Relaxed structures: I41/amd HfSiO4(100) on P4/nmm Bi2OS2(001)

2 cells of HfSiO4(100) on 5 of Bi2OS2(001), with [011] along [120]; the film is strained by +4.8% and −4.7% in the plane and −0.5% along its normal. The learned potential PET-MAD placed the film on the substrate, for up to three pairs of terminations. DFT then relaxed up to 6 Å on each side of the interface, with the rest of the substrate held and the rest of the film rigid, and the same atoms of each slab alone.

The interface (40 Bi, 24 Hf, 116 O, 40 S and 24 Si atoms), relaxed in r2SCAN+rVV10:
244
Lattice="3.9508 7.9017 0 -7.9017 3.9508 0 0 0 60.48" pbc="T T F"
S -3.947 1.98 7.561
S 0.004 1.979 7.561
S -3.947 5.93 7.561
S 0.004 5.93 7.561
S -3.947 9.881 7.561
Bi -5.934 3.952 7.904
Bi -1.984 3.952 7.904
Bi 1.967 3.952 7.904
Bi -1.984 7.903 7.904
Bi 1.967 7.903 7.904
S -5.926 3.952 10.39
S -1.975 3.952 10.39
S 1.976 3.952 10.39
S -1.975 7.903 10.39
S 1.976 7.903 10.39
Bi -3.951 1.975 11.725
Bi 0 1.975 11.725
Bi -3.951 5.926 11.725
Bi 0 5.926 11.725
Bi -3.951 9.877 11.725
O 0 0 12.98
O -1.975 1.975 12.98
O -3.951 3.951 12.98
O 0 3.951 12.98
O -5.926 5.926 12.98
O -1.975 5.926 12.98
O 1.975 5.926 12.98
O -3.951 7.902 12.98
O 0 7.902 12.98
O -1.975 9.877 12.98
Bi -5.926 3.951 14.234
Bi -1.975 3.951 14.234
Bi 1.975 3.951 14.234
Bi -1.975 7.902 14.234
Bi 1.975 7.902 14.234
S -3.951 1.975 15.586
S 0 1.975 15.586
S -3.951 5.926 15.586
S 0 5.926 15.586
S -3.951 9.877 15.586
Bi -3.951 1.975 18.089
Bi 0 1.975 18.089
Bi -3.951 5.926 18.089
Bi 0 5.926 18.089
Bi -3.951 9.877 18.089
S -5.926 3.951 18.451
S -1.975 3.951 18.451
S 1.975 3.951 18.451
S -1.975 7.902 18.451
S 1.975 7.902 18.451
S -3.951 1.975 21.428
S 0 1.975 21.428
S -3.951 5.926 21.428
S 0 5.926 21.428
S -3.951 9.877 21.428
Bi -5.926 3.951 21.79
Bi -1.975 3.951 21.79
Bi 1.975 3.951 21.79
Bi -1.975 7.902 21.79
Bi 1.975 7.902 21.79
S -5.926 3.951 24.293
S -1.975 3.951 24.293
S 1.975 3.951 24.293
S -1.975 7.902 24.293
S 1.975 7.902 24.293
Bi -3.951 1.975 25.645
Bi 0 1.975 25.645
Bi -3.951 5.926 25.645
Bi 0 5.926 25.645
Bi -3.951 9.877 25.645
O 0 0 26.9
O -1.975 1.975 26.9
O -3.951 3.951 26.9
O 0 3.951 26.9
O -5.926 5.926 26.9
O -1.975 5.926 26.9
O 1.975 5.926 26.9
O -3.951 7.902 26.9
O 0 7.902 26.9
O -1.975 9.877 26.9
Bi -5.926 3.951 28.155
Bi -1.975 3.951 28.155
Bi 1.975 3.951 28.155
Bi -1.975 7.902 28.155
Bi 1.975 7.902 28.155
S -4.004 2.003 29.442
S 0.041 5.883 29.441
S 0.09 1.947 29.523
S -4.038 5.955 29.532
S -3.942 9.878 29.551
S -1.981 3.938 31.549
Bi -3.86 1.981 31.902
Bi -0.077 5.924 31.901
S 1.898 7.818 31.869
S -1.903 7.948 31.917
Bi -0.117 1.928 32.004
Bi -3.832 5.976 32.016
Bi -3.947 9.88 32.088
S 1.837 3.84 32.633
S -5.823 3.999 32.63
O -1.95 2.231 34.348
O -2.062 5.576 34.351
O -3.866 8.274 34.355
O -4.09 11.37 34.353
O 0.65 1.92 35.347
Si -0.836 2.637 35.425
O -3.917 3.692 35.409
Hf -6.215 4.134 35.412
O -0.093 4.105 35.41
Si -3.174 5.16 35.428
O -4.66 5.878 35.355
Hf -5.692 7.618 35.413
O 1.212 7.822 35.418
O -1.272 7.876 35.442
O 1.932 5.658 35.471
Si 2.703 7.116 35.464
Si -2.761 8.583 35.467
O -1.988 10.042 35.461
Hf -0.319 6.104 35.608
Hf 0.26 9.594 35.609
O -1.779 2.322 36.747
O -2.229 5.468 36.749
O 3.655 7.455 36.754
O -3.717 8.25 36.756
O -5.782 4.296 37.499
O -6.128 7.449 37.499
O 0.123 6.271 37.572
O -0.18 9.427 37.572
Si 0.766 3.166 38.737
Si -4.775 4.628 38.737
Hf -3.771 11.544 38.749
O 0.039 1.706 38.762
Hf -2.196 2.189 38.778
O -3.333 3.86 38.763
O -0.677 3.934 38.762
Hf -1.813 5.606 38.778
O 2.595 5.836 38.766
O -4.048 6.088 38.761
Si 1.173 6.613 38.778
O -1.94 7.622 38.775
Hf -4.19 8.103 38.751
O 1.881 8.074 38.776
Si -1.231 9.083 38.778
O -2.653 9.861 38.766
O -5.786 4.331 39.979
O 0.14 6.307 39.979
O -6.125 7.415 39.979
O -0.199 9.39 39.979
O -1.834 2.352 40.807
O -2.175 5.441 40.806
O -3.809 8.278 40.807
O -4.15 11.367 40.806
O 0.618 1.874 42.025
Si -0.804 2.66 42.024
O -3.954 3.688 42.024
Hf -6.168 4.15 42.024
O -0.053 4.107 42.023
Si -3.205 5.135 42.023
O 1.973 5.663 42.024
O -4.628 5.919 42.024
Hf -0.242 6.125 42.024
Si 2.721 7.111 42.023
Hf -5.743 7.595 42.024
O -1.357 7.8 42.025
O 1.298 7.894 42.024
Si -2.779 8.587 42.024
Hf 0.183 9.571 42.024
O -2.029 10.033 42.023
O -1.835 2.356 43.24
O -2.174 5.439 43.24
O -3.811 8.282 43.24
O -4.149 11.365 43.24
O -5.785 4.328 44.068
O 0.142 6.303 44.068
O -6.126 7.417 44.067
O -0.199 9.392 44.067
O -0.003 1.712 45.285
Hf -2.218 2.175 45.285
Si 0.746 3.16 45.284
O -3.333 3.849 45.286
O -0.678 3.944 45.285
Si -4.755 4.636 45.285
Hf -1.792 5.62 45.285
O 2.594 5.825 45.286
O -4.004 6.083 45.284
Si 1.172 6.611 45.285
O -1.978 7.639 45.285
Hf -4.193 8.101 45.285
O 1.922 8.058 45.284
Si -1.229 9.086 45.284
O -2.653 9.87 45.285
Hf -3.768 11.546 45.285
O -5.786 4.331 46.501
O 0.14 6.307 46.501
O -6.125 7.415 46.501
O -0.199 9.39 46.501
O -1.834 2.352 47.329
O -2.175 5.441 47.328
O -3.809 8.278 47.329
O -4.15 11.367 47.328
O 0.624 1.891 48.546
Si -0.813 2.655 48.546
O -3.915 3.677 48.548
O -0.094 4.116 48.546
Si -3.196 5.137 48.545
O 2.011 5.652 48.548
O -4.632 5.901 48.543
Si 2.73 7.112 48.545
O -1.352 7.817 48.546
O 1.294 7.876 48.543
Si -2.788 8.581 48.546
O -2.069 10.042 48.546
Hf -6.144 4.163 48.559
Hf -0.217 6.139 48.559
Hf -5.767 7.58 48.557
Hf 0.159 9.555 48.557
O -1.854 2.304 49.758
O -2.155 5.485 49.757
O -3.83 8.23 49.758
O -4.131 11.412 49.757
O 1.7 3.48 50.581
O -5.708 4.312 50.581
O 0.218 6.288 50.581
O -0.275 9.406 50.581
Hf -2.333 2.14 51.746
Hf -1.684 5.648 51.748
Hf -4.309 8.066 51.746
Hf -3.659 11.575 51.748
Si 0.762 3.17 51.939
O -0.741 3.869 51.949
Si -4.774 4.619 51.941
Si 1.152 6.594 51.941
Si -1.213 9.096 51.939
O -2.716 9.796 51.949
O -0.023 1.709 51.953
O -3.269 3.92 51.959
O 2.657 5.895 51.959
O -3.987 6.08 51.957
O -1.999 7.636 51.953
O 1.939 8.055 51.957
O -5.925 4.235 52.972
O 0.001 6.21 52.972
O -5.989 7.504 52.971
O -0.063 9.48 52.971

The strained slab of I41/amd HfSiO4(100) alone (24 Hf, 96 O and 24 Si atoms), relaxed in r2SCAN+rVV10:
144
Lattice="3.9508 7.9017 0 -7.9017 3.9508 0 0 0 32" pbc="T T F"
O -1.986 2.238 6.691
O -2.031 5.517 6.69
O -3.961 8.165 6.691
O -4.006 11.443 6.69
O 0.676 1.927 7.712
Si -0.828 2.626 7.72
O -3.977 3.669 7.706
O -0.04 4.086 7.707
Si -3.189 5.129 7.719
O 1.95 5.644 7.706
O -4.693 5.828 7.711
Si 2.737 7.104 7.719
O 1.233 7.804 7.711
O -1.299 7.853 7.712
Si -2.803 8.552 7.72
O -2.016 10.012 7.707
Hf -6.277 4.101 7.904
Hf -0.351 6.076 7.904
Hf -5.641 7.605 7.904
Hf 0.285 9.581 7.904
O -1.759 2.322 9.079
O -2.259 5.433 9.079
O 3.667 7.408 9.079
O -3.734 8.249 9.079
O -5.808 4.263 9.895
O 0.118 6.238 9.895
O -6.111 7.444 9.895
O -0.185 9.419 9.895
O 0.036 1.68 11.104
Hf -2.199 2.169 11.103
Si 0.752 3.143 11.108
O -3.335 3.843 11.111
O -0.682 3.913 11.112
Si -4.769 4.613 11.108
Hf -1.819 5.587 11.102
O 2.591 5.818 11.111
O -4.053 6.075 11.104
Si 1.157 6.588 11.108
O -1.94 7.607 11.104
Hf -4.174 8.095 11.103
O 1.873 8.051 11.104
Si -1.224 9.069 11.108
O -2.658 9.839 11.112
Hf -3.794 11.513 11.102
O -5.79 4.312 12.325
O 0.136 6.287 12.325
O -6.129 7.395 12.325
O -0.202 9.371 12.325
O -1.838 2.333 13.153
O -2.179 5.422 13.152
O -3.813 8.259 13.153
O -4.154 11.348 13.152
O 0.614 1.854 14.371
Si -0.808 2.641 14.37
O -3.957 3.669 14.37
Hf -6.172 4.131 14.37
O -0.057 4.088 14.369
Si -3.209 5.116 14.369
O 1.969 5.644 14.37
O -4.632 5.9 14.37
Hf -0.246 6.106 14.37
Si 2.718 7.091 14.369
Hf -5.747 7.576 14.37
O -1.361 7.781 14.371
O 1.294 7.875 14.37
Si -2.783 8.568 14.37
Hf 0.179 9.551 14.37
O -2.033 10.014 14.369
O -1.839 2.337 15.586
O -2.178 5.42 15.586
O -3.815 8.263 15.586
O -4.153 11.346 15.586
O -5.789 4.308 16.414
O 0.138 6.284 16.414
O -6.13 7.397 16.413
O -0.203 9.373 16.413
O -0.007 1.693 17.631
Hf -2.222 2.155 17.631
Si 0.742 3.141 17.63
O -3.337 3.83 17.632
O -0.681 3.924 17.631
Si -4.758 4.617 17.631
Hf -1.796 5.601 17.631
O 2.59 5.805 17.632
O -4.008 6.063 17.63
Si 1.168 6.592 17.631
O -1.982 7.619 17.631
O 1.918 8.039 17.63
Hf -4.197 8.081 17.631
Si -1.233 9.067 17.63
O -2.657 9.851 17.631
Hf -3.772 11.527 17.631
O -5.79 4.312 18.847
O 0.136 6.287 18.847
O -6.129 7.395 18.847
O -0.202 9.371 18.847
O -1.838 2.333 19.675
O -2.179 5.422 19.674
O -3.813 8.259 19.675
O -4.154 11.348 19.674
O 0.62 1.872 20.892
Si -0.817 2.636 20.892
O -3.919 3.658 20.894
Hf -6.148 4.144 20.905
O -0.098 4.096 20.892
Si -3.2 5.118 20.891
O 2.007 5.633 20.894
O -4.636 5.881 20.889
Hf -0.221 6.119 20.905
Si 2.726 7.093 20.891
Hf -5.771 7.561 20.903
O -1.356 7.798 20.892
O 1.29 7.857 20.889
Si -2.792 8.562 20.892
Hf 0.155 9.536 20.903
O -2.073 10.022 20.892
O -1.858 2.285 22.104
O -2.159 5.466 22.103
O -3.834 8.211 22.104
O -4.135 11.392 22.103
O 1.696 3.46 22.927
O -5.712 4.293 22.927
O 0.214 6.268 22.927
O -0.279 9.386 22.927
Hf -2.337 2.12 24.092
Hf -1.688 5.629 24.094
Hf -4.313 8.046 24.092
Hf -3.663 11.555 24.094
O -0.027 1.69 24.299
Si 0.758 3.15 24.285
O -3.273 3.901 24.305
O -0.744 3.85 24.295
Si -4.778 4.599 24.287
O 2.653 5.876 24.305
O -3.991 6.06 24.303
Si 1.148 6.575 24.287
O -2.003 7.616 24.299
O 1.935 8.036 24.303
Si -1.217 9.077 24.285
O -2.72 9.776 24.295
O -5.929 4.216 25.318
O -0.003 6.191 25.318
O -5.993 7.485 25.317
O -0.067 9.46 25.317
